Relaxed point defects in YZr2N3 (I4/mmm)

Each is one defect in a periodic cell, named by the atoms that it adds and removes. Nearby atoms may have rearranged, and its site needn't be the most stable one. Unless it was free, the lattice is the bulk crystal's, which may come from another functional.

Si in place of one Y atom (N27SiY8Zr18), relaxed in r2SCAN:
54
Lattice="-4.9699 -4.9699 -6.9984 -4.9699 4.9699 -6.9984 4.9699 4.9699 -6.9984" pbc="T T T"
Si -4.732 5.206 -20.649
N -4.932 5.006 -18.824
Zr -3.302 3.307 -18.595
Zr -3.269 6.668 -18.568
N -6.641 3.297 -16.398
N -3.309 3.317 -16.371
Zr -4.982 4.955 -16.362
N -3.3 6.638 -16.371
N -1.263 1.301 -13.966
N -4.975 1.651 -14.002
Y -6.654 3.284 -14.01
Y -3.316 3.302 -14.007
Y -0.006 3.311 -13.996
N -4.998 4.94 -14.032
N -1.655 4.964 -14.001
Y -3.324 6.613 -14.007
Y -0.008 6.694 -13.999
N -1.695 8.243 -13.979
N -8.421 1.517 -13.919
Zr -4.99 4.948 -11.68
Zr -1.664 8.274 -11.67
Zr -4.988 -1.632 -11.648
N -6.639 0.016 -11.601
N -3.284 -0.01 -11.614
Zr -4.938 1.637 -11.643
Zr -1.661 1.666 -11.597
N -6.62 3.318 -11.598
N -3.325 3.334 -11.632
N 0.018 3.299 -11.601
Zr -1.63 4.95 -11.648
Zr 1.639 5 -11.644
N -3.317 6.621 -11.612
N -0.008 6.653 -11.614
N -4.961 4.977 -9.455
N -4.952 -1.676 -9.386
Zr -3.317 0.014 -9.351
N -4.976 1.681 -9.383
N -1.651 1.658 -9.373
Zr -3.344 3.353 -9.402
N -1.674 4.986 -9.386
N 1.683 4.962 -9.384
Zr -3.336 6.602 -9.41
Zr 0.016 6.621 -9.351
Zr -6.606 -0.021 -9.342
Zr -6.597 3.34 -9.327
Zr -0.019 3.332 -9.342
N -3.317 -0.007 -7.004
Y -1.666 1.652 -7.008
N -0.004 3.313 -7.003
N -3.667 3.705 -6.967
Y -1.657 4.962 -6.998
Y 1.726 4.959 -7.001
N -1.634 1.643 -4.633
Zr -1.615 1.624 -2.404

Si in place of one Zr atom (N27SiY9Zr17), relaxed in r2SCAN:
54
Lattice="-4.9699 -4.9699 -6.9984 -4.9699 4.9699 -6.9984 4.9699 4.9699 -6.9984" pbc="T T T"
N -4.924 4.973 -18.409
Si -4.561 4.973 -16.618
N -6.723 3.199 -16.437
N -3.424 3.488 -16.427
N -3.424 6.457 -16.427
Y -6.588 3.346 -14.05
Y -6.616 0.003 -13.995
Y -3.309 0.003 -13.995
Y -0.003 0.003 -13.953
N -8.27 1.668 -13.999
N -4.964 1.676 -14.018
N -1.658 1.667 -13.983
Y -3.327 3.338 -13.999
N -1.66 4.973 -14.017
Y -3.327 6.607 -13.998
N -1.658 8.279 -13.984
N -4.939 4.972 -13.711
Zr -4.965 -1.626 -11.65
Zr -4.965 1.632 -11.65
Zr -8.232 1.703 -11.663
N -6.637 0.003 -11.611
N -3.279 0.003 -11.603
Zr -1.692 1.701 -11.612
N -3.323 3.326 -11.587
N 0.006 3.29 -11.606
Zr -1.62 4.972 -11.644
Zr 1.635 4.972 -11.649
N 0.006 6.655 -11.606
Zr -1.691 8.244 -11.612
N -4.952 -1.674 -9.388
Zr -6.544 0.003 -9.361
Zr -3.319 0.003 -9.37
N -4.952 1.679 -9.387
N -1.752 1.776 -9.438
Zr -0.024 3.359 -9.367
N -1.688 4.973 -9.387
N 1.662 4.972 -9.384
Zr -0.024 6.585 -9.368
Zr -3.355 3.334 -9.321
Y -1.618 1.629 -7.052
Y -4.965 -1.651 -6.994
N -3.288 0.003 -7.019
Y -4.965 1.657 -6.993
N -3.3 3.307 -7.001
N 0.006 3.299 -7.019
Zr -3.262 3.272 -4.665
N -1.635 -1.635 -4.609
Zr -0.03 0.003 -4.621
N -1.635 1.64 -4.609
N 1.647 1.649 -4.589
Zr -1.643 -1.624 -2.33
N -0.024 0.003 -2.346
Zr -1.644 1.629 -2.33
Zr 1.615 1.64 -2.323

Si in place of one N atom (N26SiY9Zr18), relaxed in r2SCAN:
54
Lattice="-4.9699 -4.9699 -6.9984 -4.9699 4.9699 -6.9984 4.9699 4.9699 -6.9984" pbc="T T T"
N -3.284 3.284 -16.36
Zr -1.665 1.665 -16.339
N -1.676 1.676 -14.071
Y -6.638 0 -13.981
Y -3.302 0 -13.981
N -4.97 1.648 -13.994
Y -3.31 3.31 -13.999
Y 0 3.302 -13.981
N -1.648 4.97 -13.994
Y 0 6.638 -13.981
Si 0 0 -11.655
Zr -4.97 -1.649 -11.647
N -6.561 0 -11.588
N -3.379 0 -11.588
Zr -4.97 1.649 -11.647
Zr -1.745 1.745 -11.626
N -3.348 3.348 -11.597
N 0 3.379 -11.588
Zr -1.649 4.97 -11.647
Zr 1.649 4.97 -11.647
N 0 6.561 -11.588
N -1.686 -1.686 -9.362
N -4.97 -1.65 -9.391
N -4.97 1.65 -9.391
N -1.686 1.686 -9.362
N 1.686 1.686 -9.362
N -1.65 4.97 -9.391
N 1.65 4.97 -9.391
Zr -3.304 -3.304 -9.34
Zr -6.637 0 -9.347
Zr -3.303 0 -9.347
Zr -3.304 3.304 -9.34
Zr 0 3.303 -9.347
Zr 3.304 3.304 -9.34
Zr 0 6.637 -9.347
Zr 0 0 -9.22
N -3.294 -3.294 -7.073
N -3.294 3.294 -7.073
N 3.294 3.294 -7.073
Y -1.66 -1.66 -7.001
N -3.322 0 -6.996
Y -1.66 1.66 -7.001
Y 1.66 1.66 -7.001
N 0 3.322 -6.996
N 0 0 -6.942
Zr 0 0 -4.659
Zr -3.225 -3.225 -4.628
N -1.622 -1.622 -4.598
N -1.622 1.622 -4.598
N 1.622 1.622 -4.598
Zr -3.225 3.225 -4.628
Zr 3.225 3.225 -4.628
N 0 0 -2.449
Y 0 0 -0.167

Cr in place of one Y atom (CrN27Y8Zr18, net moment 2.5 μB), relaxed in r2SCAN:
54
Lattice="-4.9699 -4.9699 -6.9984 -4.9699 4.9699 -6.9984 4.9699 4.9699 -6.9984" pbc="T T T"
Zr -3.335 3.335 -18.646
N -3.311 3.311 -16.389
N -1.563 1.563 -13.997
N -4.97 1.657 -13.997
Y -3.302 3.302 -13.997
N -1.657 4.97 -13.997
N 0 0 -11.734
Zr -4.97 -1.659 -11.641
Zr -1.635 -1.635 -11.647
N -6.633 0 -11.608
N -3.306 0 -11.608
Zr -1.635 1.635 -11.647
Zr 1.635 1.635 -11.647
Zr -4.97 1.659 -11.641
N -3.311 3.311 -11.605
N 0 3.306 -11.608
Zr -1.659 4.97 -11.641
Zr 1.659 4.97 -11.641
N 0 6.633 -11.608
N -4.97 -1.664 -9.387
N -1.659 -1.659 -9.39
Zr -6.629 0 -9.354
Zr -3.31 0 -9.354
N -4.97 1.664 -9.387
N -1.659 1.659 -9.39
N 1.659 1.659 -9.39
Zr 0 3.31 -9.354
N -1.664 4.97 -9.387
N 1.664 4.97 -9.387
Zr 0 6.629 -9.354
Zr 0 0 -9.344
Zr -3.335 3.335 -9.348
N -3.407 -3.407 -6.998
Y -4.97 -1.685 -6.998
Y -1.668 -1.668 -6.998
N -3.313 0 -6.998
N 0 0 -6.998
Y -4.97 1.685 -6.998
Y -1.668 1.668 -6.998
Y 1.668 1.668 -6.998
N 0 3.313 -6.998
N -3.407 3.407 -6.998
N 3.407 3.407 -6.998
Y -1.685 4.97 -6.998
Y 1.685 4.97 -6.998
Zr 0 0 -4.653
N -1.659 -1.659 -4.606
N -1.659 1.659 -4.606
N 1.659 1.659 -4.606
Zr -1.635 -1.635 -2.349
N 0 0 -2.263
Zr -1.635 1.635 -2.349
Zr 1.635 1.635 -2.349
Cr 0 0 0

Cr in place of one Zr atom (CrN27Y9Zr17, net moment 3.4 μB), relaxed in r2SCAN:
54
Lattice="-4.9699 -4.9699 -6.9984 -4.9699 4.9699 -6.9984 4.9699 4.9699 -6.9984" pbc="T T T"
Zr -3.316 3.316 -18.617
N -3.277 3.277 -16.41
Y 0 0 -13.991
N -4.97 1.661 -14.01
N -1.657 1.657 -13.98
Y -3.32 3.32 -14.024
N -1.661 4.97 -14.01
Zr -4.97 -1.653 -11.646
Zr -1.654 -1.654 -11.618
N -6.638 0 -11.598
N -3.302 0 -11.598
Zr -4.97 1.653 -11.646
Zr -1.654 1.654 -11.618
Zr 1.654 1.654 -11.618
N -3.316 3.316 -11.609
N 0 3.302 -11.598
Zr -1.653 4.97 -11.646
Zr 1.653 4.97 -11.646
N 0 6.638 -11.598
N 0 0 -11.514
N -1.693 -1.693 -9.412
N -4.97 -1.647 -9.396
Zr -6.634 0 -9.359
Zr -3.306 0 -9.359
N -4.97 1.647 -9.396
N -1.693 1.693 -9.412
N 1.693 1.693 -9.412
Zr 0 3.306 -9.359
N -1.647 4.97 -9.396
N 1.647 4.97 -9.396
Zr 0 6.634 -9.359
Cr 0 0 -9.314
Zr -3.347 3.347 -9.35
N -3.313 -3.313 -6.981
Y -4.97 -1.661 -6.998
Y -1.65 -1.65 -7.025
N -3.309 0 -7.011
N 0 0 -7.02
Y -4.97 1.661 -6.998
Y -1.65 1.65 -7.025
Y 1.65 1.65 -7.025
N -3.313 3.313 -6.981
N 0 3.309 -7.011
N 3.313 3.313 -6.981
Y -1.661 4.97 -6.998
Y 1.661 4.97 -6.998
N -1.654 -1.654 -4.61
Zr 0 0 -4.648
N -1.654 1.654 -4.61
N 1.654 1.654 -4.61
Zr -1.623 -1.623 -2.352
N 0 0 -2.393
Zr -1.623 1.623 -2.352
Zr 1.623 1.623 -2.352

Cr in place of one N atom (CrN26Y9Zr18, net moment 2.9 μB), relaxed in r2SCAN:
54
Lattice="-4.9699 -4.9699 -6.9984 -4.9699 4.9699 -6.9984 4.9699 4.9699 -6.9984" pbc="T T T"
Cr -4.965 4.972 -18.768
N -6.658 3.28 -16.357
N -3.272 3.28 -16.357
N -3.272 6.666 -16.357
Zr -8.26 1.677 -16.317
Zr -1.67 1.677 -16.317
Zr -4.965 4.973 -16.297
Zr -1.67 8.268 -16.317
N -8.252 1.686 -14.087
N -1.679 1.686 -14.087
N -1.679 8.259 -14.087
Y -6.641 0.002 -13.969
Y -3.29 0.003 -13.97
N -4.965 1.651 -13.983
Y -6.622 3.316 -14.001
Y -3.308 3.315 -14
Y 0.005 3.297 -13.97
N -4.965 4.973 -13.971
N -1.644 4.973 -13.984
Y -3.308 6.63 -14
Y 0.005 6.648 -13.969
Zr -4.965 4.973 -11.652
Zr -4.965 -1.631 -11.648
N -6.545 0.003 -11.578
N -3.386 0.003 -11.578
Zr -4.965 1.636 -11.648
Zr -8.193 1.746 -11.612
Zr -1.738 1.744 -11.612
N -6.594 3.343 -11.592
N -3.336 3.343 -11.592
N 0.005 3.394 -11.577
Zr -1.629 4.973 -11.648
Zr 1.638 4.973 -11.648
N -3.336 6.601 -11.592
N 0.005 6.552 -11.578
Zr -1.739 8.2 -11.611
N -4.965 -1.661 -9.384
N -4.966 1.666 -9.384
N -1.688 1.696 -9.359
N -4.965 4.972 -9.439
N -1.659 4.972 -9.384
N 1.668 4.972 -9.384
Zr -6.622 0.002 -9.335
Zr -3.308 0.003 -9.335
Zr -3.291 3.298 -9.318
Zr 0.004 3.316 -9.335
Zr 0.005 6.63 -9.335
Y -4.966 4.973 -7.175
N -3.282 3.289 -7.089
N -3.317 0.003 -6.985
Y -1.652 1.66 -7.002
N 0.005 3.324 -6.986
N -1.624 1.631 -4.594
Zr -3.222 3.228 -4.613

La in place of one Y atom (LaN27Y8Zr18), relaxed in r2SCAN:
54
Lattice="-4.9699 -4.9699 -6.9984 -4.9699 4.9699 -6.9984 4.9699 4.9699 -6.9984" pbc="T T T"
Zr -6.634 3.304 -18.633
Zr -3.297 3.305 -18.633
Zr -3.297 6.641 -18.633
N -4.966 4.972 -18.511
N -6.622 3.317 -16.39
N -3.309 3.315 -16.389
N -3.309 6.629 -16.389
Zr -4.965 4.973 -16.345
La -9.935 0.003 -13.995
Y -6.613 0.003 -13.995
Y -3.318 0.002 -13.995
N -8.216 1.722 -13.995
N -4.965 1.656 -13.995
N -1.715 1.722 -13.995
Y -6.611 3.327 -13.995
Y -3.319 3.327 -13.995
N -4.965 4.973 -13.996
N -1.649 4.972 -13.995
Y -3.319 6.618 -13.995
N -1.715 8.223 -13.994
Zr -4.965 -1.652 -11.641
N -6.618 0.002 -11.597
N -3.313 0.003 -11.597
Zr -4.966 1.657 -11.641
Zr -1.663 1.671 -11.635
N -6.621 3.317 -11.601
N -3.309 3.315 -11.601
N 0.005 3.32 -11.597
Zr -4.965 4.973 -11.645
Zr -1.65 4.973 -11.641
Zr 1.659 4.972 -11.641
N -3.309 6.629 -11.601
N 0.006 6.625 -11.597
N -4.966 4.972 -9.481
N -4.965 -1.65 -9.394
Zr -6.62 0.003 -9.351
Zr -3.311 0.002 -9.351
N -4.964 1.655 -9.395
N -1.652 1.659 -9.391
Zr -6.634 3.304 -9.358
Zr -3.297 3.305 -9.357
Zr 0.005 3.318 -9.351
N -1.648 4.972 -9.394
N 1.657 4.973 -9.395
Zr -3.297 6.641 -9.357
Zr 0.004 6.627 -9.351
Y -4.965 -1.645 -6.997
N -3.312 0.003 -6.997
Y -4.965 1.65 -6.997
Y -1.641 1.648 -6.997
N -3.246 3.253 -6.996
N 0.005 3.319 -6.997
N -1.652 1.659 -4.603
Zr -1.663 1.671 -2.359

La in place of one Zr atom (LaN27Y9Zr17), relaxed in r2SCAN:
54
Lattice="-4.9699 -4.9699 -6.9984 -4.9699 4.9699 -6.9984 4.9699 4.9699 -6.9984" pbc="T T T"
N -3.204 3.204 -16.405
N -4.97 1.659 -14.004
N -1.658 1.658 -13.997
Y -3.302 3.302 -13.981
N -1.659 4.97 -14.004
N 0 0 -11.726
Zr -1.665 1.665 -11.662
Zr -4.97 -1.648 -11.645
N -6.632 0 -11.605
N -3.308 0 -11.605
Zr -4.97 1.648 -11.645
N -3.316 3.316 -11.598
N 0 3.308 -11.605
Zr -1.648 4.97 -11.645
Zr 1.648 4.97 -11.645
N 0 6.632 -11.605
N -1.766 -1.766 -9.406
N -4.97 -1.677 -9.393
Zr -6.579 0 -9.356
Zr -3.361 0 -9.356
N -4.97 1.677 -9.393
N -1.766 1.766 -9.406
N 1.766 1.766 -9.406
Zr -3.317 3.317 -9.351
Zr 0 3.361 -9.356
N -1.677 4.97 -9.393
N 1.677 4.97 -9.393
Zr 0 6.579 -9.356
La 0 0 -9.313
N -3.312 -3.312 -6.998
Y -4.97 -1.655 -6.998
Y -1.668 -1.668 -6.982
N -3.311 0 -7.006
Y -4.97 1.655 -6.998
Y -1.668 1.668 -6.982
Y 1.668 1.668 -6.982
N -3.312 3.312 -6.998
N 0 3.311 -7.006
N 3.312 3.312 -6.998
Y -1.655 4.97 -6.998
Y 1.655 4.97 -6.998
N 0 0 -6.788
Zr -3.305 -3.305 -4.664
Zr -3.305 3.305 -4.664
Zr 3.305 3.305 -4.664
N -1.654 -1.654 -4.6
Zr 0 0 -4.643
N -1.654 1.654 -4.6
N 1.654 1.654 -4.6
Zr -1.653 -1.653 -2.352
N 0 0 -2.401
Zr -1.653 1.653 -2.352
Zr 1.653 1.653 -2.352
Y 0 0 -0.021

La in place of one N atom (LaN26Y9Zr18), relaxed in r2SCAN:
54
Lattice="-4.9699 -4.9699 -6.9984 -4.9699 4.9699 -6.9984 4.9699 4.9699 -6.9984" pbc="T T T"
La -4.401 4.973 -18.317
Zr -4.948 1.676 -16.354
N -3.318 3.274 -16.413
N -1.677 1.677 -14.067
Y -6.647 0.003 -13.972
Y -3.312 0.003 -13.995
N -4.971 1.647 -14.009
Y -3.311 3.304 -14.003
Y -0.028 3.328 -14.014
N -1.685 4.973 -14.022
Y -0.028 6.618 -14.014
N -4.956 4.973 -13.881
Zr -4.949 -1.646 -11.657
Zr -4.949 1.652 -11.657
Zr -1.677 -1.645 -11.625
N -6.585 0.002 -11.614
N -3.385 0.003 -11.594
Zr -1.677 1.651 -11.625
N -3.294 3.309 -11.603
N -6.472 3.413 -11.594
N -0.051 3.428 -11.618
Zr -4.962 4.973 -11.643
Zr -1.646 4.973 -11.649
N -0.051 6.517 -11.618
N -3.294 6.636 -11.603
N -4.998 -1.651 -9.403
Zr -6.667 0.003 -9.395
N -4.998 1.656 -9.403
N 1.652 1.701 -9.415
Zr 0.022 3.299 -9.356
N -4.951 4.972 -9.376
N -1.666 4.973 -9.391
N 1.64 4.972 -9.373
Zr -3.316 -3.286 -9.328
N -1.765 -1.724 -9.335
Zr -3.359 0.003 -9.329
N -1.765 1.729 -9.335
Zr -3.316 3.291 -9.328
Zr 3.305 3.336 -9.329
Zr 3.305 6.609 -9.329
Zr -0.318 0.003 -9.043
N -3.306 -3.269 -7.097
N -3.306 3.274 -7.097
N 3.293 3.298 -7.068
Y -1.661 -1.653 -6.995
N -3.349 0.003 -7.037
Y -1.661 1.659 -6.995
Y 1.659 1.671 -7.005
N -0.001 3.328 -7.01
Zr -3.173 -2.888 -4.782
Zr -3.173 2.894 -4.782
Zr -3.303 0.003 -4.65
N -1.502 1.562 -4.596
Y -0.016 0.003 -0.045
